Relaxed structures: Ge/Al0.3125Ga0.6875As0.4375P0.5625 on GaAs(110)

Each layer is strained to the substrate's lattice, and an alloy is one quasirandom cell.

A superlattice of the two layers (Al10As14Ga22Ge64P18), relaxed in r2SCAN:
128
Lattice="7.9917 0 0 0 11.302 0 0 0 31.484" pbc="T T T"
Ge 3.996 0.068 1.002
Ge 2.008 4.263 0.986
Ge 5.984 4.255 0.982
Ge 7.985 5.668 1.035
Ge 2.004 9.939 0.993
Ge 5.987 9.941 0.975
Ge 0 0.034 1.055
Ge 4.003 5.686 1.051
Ge -0.001 1.517 3.009
Ge 3.997 1.52 2.989
Ge 1.998 2.931 3.027
Ge 5.994 2.933 3.029
Ge 0.003 7.158 2.989
Ge 3.994 7.162 3.005
Ge 2.001 8.58 3.021
Ge 5.991 8.574 3.004
Ge 0 0.089 5.001
Ge 3.996 0.086 4.985
Ge 1.997 4.331 5.024
Ge 5.995 4.33 5.029
Ge 0 5.747 4.999
Ge 3.996 5.743 5.005
Ge 1.997 9.976 5.024
Ge 5.995 9.974 5.01
Ge 3.997 1.498 6.993
Ge 7.991 1.499 7.003
Ge 1.998 2.913 7.014
Ge 5.994 2.915 7.022
Ge -0.001 7.154 7.003
Ge 3.996 7.154 7.005
Ge 1.998 8.567 7.023
Ge 5.993 8.568 7.015
Ge 0 0.089 9.002
Ge 3.996 0.089 8.998
Ge 1.998 4.326 9.011
Ge 5.993 4.325 9.023
Ge 0 5.739 9.001
Ge 3.996 5.74 9.003
Ge 1.998 9.977 9.024
Ge 5.994 9.976 9.02
Ge 0.001 1.502 10.996
Ge 3.995 1.501 10.997
Ge 1.998 2.917 11.009
Ge 5.994 2.915 11.026
Ge 0 7.149 11.001
Ge 3.995 7.151 11.001
Ge 1.997 8.565 11.028
Ge 5.994 8.562 11.024
Ge 3.999 0.1 13
Ge 7.989 0.108 12.999
Ge 1.999 4.332 13.01
Ge 5.992 4.335 13.028
Ge 0 5.753 13.006
Ge 3.996 5.754 13.004
Ge 1.995 9.987 13.029
Ge 5.996 9.99 13.021
Ge 3.999 1.433 15.046
Ge 1.991 2.842 14.953
Ge 5.999 2.869 15
Ge 4.004 7.099 15.044
Ge 7.983 7.099 15.048
Ge 1.999 8.518 15.005
Ge 5.993 8.533 15.002
Ge 7.988 1.421 15.055
As 1.997 4.194 16.992
P 5.995 4.181 16.974
Ga 4.051 5.6 16.966
Ga 7.937 5.607 16.975
P 2.004 9.826 16.975
P 5.987 9.832 16.988
Al 0 11.178 16.987
Ga 3.996 11.205 16.966
Al 5.99 2.673 18.821
Ga 2.006 8.333 18.833
P 4.013 1.306 18.891
P 7.975 1.309 18.876
Al 2.002 2.615 18.871
P 4.012 7.006 18.879
P 7.977 7.014 18.895
Ga 5.986 8.384 18.89
As 2.003 4.154 20.774
As 5.989 4.154 20.78
Ga 3.998 5.6 20.772
Al 7.988 5.591 20.781
As 2.007 9.83 20.787
P 5.985 9.83 20.798
Ga 4.047 11.242 20.828
Ga 7.941 11.204 20.783
Ga 2.047 2.7 22.747
P 4.014 1.319 22.781
As 7.978 1.325 22.778
Al 5.949 2.744 22.789
As 4.011 7.015 22.771
As 7.977 7.017 22.769
Ga 1.999 8.43 22.794
Ga 5.992 8.476 22.752
As 2.005 4.154 24.711
P 5.987 4.155 24.697
Ga 4.046 5.559 24.742
Ga 7.941 5.554 24.734
P 2.005 9.827 24.7
P 5.987 9.832 24.699
Al 0.001 11.159 24.739
Ga 3.997 11.193 24.702
P 4.011 1.316 26.613
P 7.976 1.315 26.613
Al 2.001 2.63 26.621
Al 5.99 2.682 26.559
P 4.009 7.015 26.612
P 7.977 7.017 26.615
Ga 2.006 8.349 26.559
Ga 5.984 8.397 26.604
As 2.002 4.152 28.526
As 5.989 4.154 28.509
Ga 3.994 5.591 28.506
Al 7.991 5.581 28.509
As 2.004 9.818 28.516
P 5.986 9.821 28.515
Ga 4.041 11.224 28.547
Ga 7.945 11.189 28.515
P 3.998 1.348 30.481
As 7.99 1.368 30.483
Ga 2.054 2.761 30.547
Al 5.939 2.752 30.517
As 4.004 7.044 30.486
As 7.983 7.04 30.48
Ga 1.996 8.463 30.547
Ga 5.995 8.505 30.492
